Relaxed structures: R-3 MnTiO3(0001) on P6322 BaAl2O4(0001)

1 cell of MnTiO3(0001) on 1 of BaAl2O4(0001), with [1-210] along [11-20]; the film is strained by +1.4% and +1.4% in the plane and −0.8% along its normal. The learned potential PET-MAD placed the film on the substrate, for up to three pairs of terminations. DFT then relaxed up to 6 Å on each side of the interface, with the rest of the substrate held and the rest of the film rigid, and the same atoms of each slab alone.

The interface (10 Al, 5 Ba, 8 Mn, 44 O and 8 Ti atoms), relaxed in r2SCAN+rVV10:
75
Lattice="5.1834 0 0 -2.5917 4.489 0 0 0 51.84" pbc="T T F"
O 2.599 1.495 6.733
Ba 2.587 4.488 6.992
Al 2.592 1.497 8.462
O 3.359 0.008 9.047
O 0.914 1.577 9.038
O 3.496 2.91 9.044
Al -0.001 2.993 9.522
Ba -0.001 0.001 11.262
O 0 2.989 11.263
Al 0 2.993 13.003
O 1.823 0 13.481
O -0.911 1.579 13.481
O 1.68 2.91 13.481
Al 2.592 1.496 13.958
Ba 0 0 15.697
O 2.592 1.496 15.697
Al 2.592 1.496 17.436
O 3.361 0 17.914
O 0.911 1.579 17.914
O -1.68 2.91 17.914
Al 0 2.993 18.391
Ba 0 0 20.131
O 0 2.993 20.131
Al 0 2.993 21.87
O 1.823 0 22.347
O -0.911 1.579 22.347
O 1.68 2.91 22.347
Al 2.592 1.496 22.833
Ba 0 0 24.5
O 2.592 1.496 24.571
Al 2.592 1.496 26.316
O 0.856 1.571 26.741
O -1.658 2.963 26.741
O 0.805 4.444 26.741
Al 0.001 2.993 27.508
Mn -2.59 4.489 27.971
O -0.879 1.737 28.974
O 1.531 2.856 28.974
O -0.644 4.384 28.974
Ti 2.595 1.496 29.799
Ti 0.004 2.993 30.378
O 3.278 0.08 31.172
O 1.028 1.613 31.172
O 3.48 2.795 31.172
Mn 0.004 0 32.024
Mn 2.596 1.496 32.774
O -0.696 1.41 33.637
O 1.725 3.177 33.636
O -1.017 4.391 33.637
Ti 0.004 2.993 34.442
Ti 0.004 0 35.007
O 0.704 1.583 35.813
O -1.566 3.093 35.813
O 0.875 4.303 35.812
Mn 2.596 1.496 36.704
Mn 0.004 2.993 37.421
O 1.725 0.185 38.312
O 4.166 1.398 38.312
O 1.895 2.906 38.313
Ti 0.004 0 39.118
Ti 2.596 1.496 39.682
O 3.617 0.1 40.489
O 0.875 1.31 40.488
O 3.296 3.079 40.489
Mn 0.005 2.992 41.376
Mn -2.586 4.487 41.956
O -0.874 1.635 42.884
O 1.62 2.909 42.885
O -0.733 4.433 42.883
Ti 2.595 1.494 43.727
Ti 0.002 2.99 44.254
O 3.279 0.036 45.025
O 0.99 1.631 45.027
O 3.515 2.817 45.029
Mn -2.59 4.488 45.233

The strained slab of R-3 MnTiO3(0001) alone (8 Mn, 24 O and 8 Ti atoms), relaxed in r2SCAN+rVV10:
40
Lattice="5.1834 0 0 -2.5917 4.489 0 0 0 30.24" pbc="T T F"
Mn 0.004 0 6.776
O -0.924 1.681 7.065
O 1.604 2.844 7.065
O -0.667 4.453 7.065
Ti 2.596 1.496 7.891
Ti 0.004 2.993 8.335
O 3.296 0.049 9.226
O 0.993 1.613 9.226
O 3.499 2.826 9.226
Mn 0.005 0 10.114
Mn 2.597 1.496 10.83
O -0.695 1.41 11.693
O 1.726 3.177 11.692
O -1.016 4.391 11.692
Ti 0.005 2.993 12.498
Ti 0.005 0 13.062
O 0.705 1.583 13.868
O -1.565 3.092 13.869
O 0.876 4.302 13.868
Mn 2.597 1.496 14.759
Mn 0.005 2.993 15.476
O 1.726 0.185 16.368
O 4.167 1.398 16.368
O 1.896 2.906 16.369
Ti 0.005 0 17.174
Ti 2.597 1.496 17.738
O 3.618 0.1 18.544
O 0.876 1.31 18.544
O 3.297 3.079 18.544
Mn 0.006 2.992 19.432
Mn -2.585 4.487 20.011
O -0.874 1.634 20.939
O 1.621 2.909 20.941
O -0.732 4.432 20.939
Ti 2.596 1.493 21.783
Ti 0.003 2.99 22.309
O 3.28 0.036 23.081
O 0.991 1.63 23.082
O 3.516 2.816 23.085
Mn -2.589 4.487 23.289

The interface (10 Al, 5 Ba, 8 Mn, 44 O and 8 Ti atoms), relaxed in r2SCAN+rVV10:
75
Lattice="5.1834 0 0 -2.5917 4.489 0 0 0 51.84" pbc="T T F"
Al 2.585 1.495 6.593
O 3.333 0.004 6.811
O 0.919 1.592 6.803
O 3.5 2.888 6.823
Al -0.005 2.991 7.243
O 0.004 2.99 8.993
Ba 2.587 4.488 8.977
Al 0 2.993 10.731
O 1.823 0 11.209
O -0.911 1.579 11.209
O 1.68 2.91 11.209
Al 2.592 1.496 11.686
Ba 0 0 13.425
O 2.592 1.496 13.425
Al 2.592 1.496 15.165
O 3.361 0 15.642
O 0.911 1.579 15.642
O -1.68 2.91 15.642
Al 0 2.993 16.12
Ba 0 0 17.859
O 0 2.993 17.859
Al 0 2.993 19.598
O 1.823 0 20.076
O -0.911 1.579 20.076
O 1.68 2.91 20.076
Al 2.592 1.496 20.553
O 2.589 1.501 22.29
Ba -2.59 4.486 22.285
Al 2.594 1.492 24.027
O 0.913 1.57 24.509
O -1.677 2.906 24.507
O 0.777 4.482 24.49
Al 0.005 2.99 24.995
O 0.01 3.004 26.733
Ba -2.589 4.487 26.663
Mn 0.006 2.999 28.662
O 3.623 0.191 29.091
O 0.948 1.27 29.09
O 3.221 3.047 29.09
Ti 2.597 1.503 29.942
Ti 0.006 0.007 30.419
O 1.698 0.178 31.284
O 4.196 1.387 31.283
O 1.9 2.945 31.284
Mn 0.006 3 32.167
Mn 2.598 1.504 32.893
O 0.707 1.592 33.763
O -1.564 3.099 33.763
O 0.877 4.312 33.763
Ti 0.007 0.008 34.569
Ti 0.007 3.001 35.133
O -0.692 1.418 35.939
O 1.728 3.186 35.939
O -1.015 4.398 35.938
Mn 2.598 1.504 36.83
Mn 0.007 0.008 37.547
O 3.299 0.095 38.438
O 1.027 1.602 38.438
O 3.469 2.816 38.439
Ti 0.007 3.001 39.244
Ti 2.599 1.504 39.808
O -0.864 1.69 40.615
O 1.576 2.902 40.614
O -0.692 4.411 40.615
Mn 0.007 0.007 41.502
Mn 0.006 2.999 42.082
O 3.575 0.09 43.01
O 0.885 1.366 43.01
O 3.334 3.056 43.011
Ti 2.596 1.504 43.853
Ti 0.003 0.008 44.38
O 1.676 0.183 45.151
O 4.201 1.369 45.156
O 1.912 2.962 45.153
Mn 0.004 3.002 45.36
